Relaxed structures: Fm-3m K2SiF6(111) on R-3 In6WO12(0001)

3 cells of K2SiF6(111) on 1 of In6WO12(0001), with [11-2] along [11-20]; the film is strained by −1.9% and −1.9% in the plane and +1.6% along its normal. The learned potential PET-MAD placed the film on the substrate, for up to three pairs of terminations. DFT then relaxed up to 6 Å on each side of the interface, with the rest of the substrate held and the rest of the film rigid, and the same atoms of each slab alone.

The strained slab of Fm-3m K2SiF6(111) alone (72 F, 24 K and 12 Si atoms), relaxed in r2SCAN+rVV10:
108
Lattice="9.4966 0 0 -4.7483 8.2243 0 0 0 30.24" pbc="T T F"
K 6.957 0.098 6.991
K 2.208 2.839 6.991
K -2.54 5.581 6.992
F -0.07 1.301 7.148
F 4.679 1.634 7.147
F 6.765 2.84 7.148
F 4.677 4.043 7.147
F -0.069 4.375 7.149
F 2.016 5.581 7.149
F -0.071 6.784 7.147
F 4.68 7.117 7.149
F 2.017 0.098 7.151
Si 0.625 0.098 8.105
Si 5.373 2.839 8.104
Si 0.625 5.58 8.105
F 8.741 0.097 9.1
F 1.313 1.294 9.101
F 6.064 1.645 9.1
F 3.993 2.837 9.099
F 6.061 4.035 9.1
F 1.316 4.387 9.101
F -0.755 5.58 9.1
F 1.314 6.777 9.1
F -3.433 7.128 9.103
K 3.791 0.098 9.35
K -0.957 2.839 9.35
K 3.791 5.58 9.35
K 0.631 0.098 11.611
K 5.379 2.84 11.611
K 0.631 5.581 11.611
F 5.168 0.145 11.812
F 3.07 1.261 11.81
F 7.901 1.627 11.813
F 0.42 2.886 11.812
F -1.678 4.003 11.81
F 3.152 4.369 11.813
F 5.168 5.628 11.812
F 3.07 6.744 11.81
F -1.596 7.11 11.813
Si 3.797 0.098 12.8
Si -0.951 2.84 12.8
Si 3.797 5.581 12.8
F 2.426 0.052 13.789
F 4.442 1.312 13.787
F -0.224 1.677 13.79
F 7.174 2.793 13.789
F -0.306 4.053 13.787
F 4.524 4.418 13.79
F 2.425 5.535 13.789
F 4.442 6.795 13.787
F -0.224 7.16 13.79
K 6.961 0.098 13.991
K 2.213 2.84 13.991
K -2.535 5.581 13.991
K 3.796 0.098 16.249
K -0.952 2.84 16.249
K 3.796 5.581 16.249
F 6.236 1.261 16.448
F 1.488 4.003 16.448
F -3.261 6.744 16.448
F 8.334 0.145 16.45
F 1.57 1.627 16.451
F 3.586 2.886 16.45
F 6.318 4.369 16.451
F -1.163 5.628 16.45
F 1.569 7.11 16.451
Si 6.963 0.098 17.439
Si 2.214 2.84 17.439
Si -2.534 5.581 17.439
F 5.591 0.052 18.427
F 7.607 1.312 18.425
F 2.941 1.677 18.428
F 0.843 2.793 18.427
F 2.859 4.053 18.425
F -1.807 4.418 18.428
F 5.591 5.535 18.427
F -1.889 6.795 18.425
F 2.941 7.16 18.428
K 0.63 0.098 18.629
K 5.379 2.84 18.629
K 0.63 5.581 18.629
K 6.96 0.101 20.892
K 2.212 2.843 20.892
K -2.536 5.584 20.892
F 2.008 0.103 21.158
F -0.063 1.29 21.153
F 4.691 1.644 21.158
F 6.756 2.844 21.158
F 4.685 4.032 21.153
F -0.058 4.386 21.158
F 2.008 5.585 21.158
F -0.063 6.773 21.153
F 4.691 7.127 21.158
Si 0.628 0.1 22.149
Si 5.376 2.842 22.149
Si 0.628 5.583 22.149
F 8.735 0.098 23.107
F 1.319 1.307 23.108
F 6.074 1.643 23.113
F 3.987 2.84 23.107
F 6.067 4.048 23.108
F 1.325 4.384 23.113
F -0.762 5.581 23.107
F 1.319 6.79 23.108
F -3.423 7.125 23.113
K 3.793 0.101 23.279
K -0.955 2.843 23.279
K 3.793 5.584 23.279
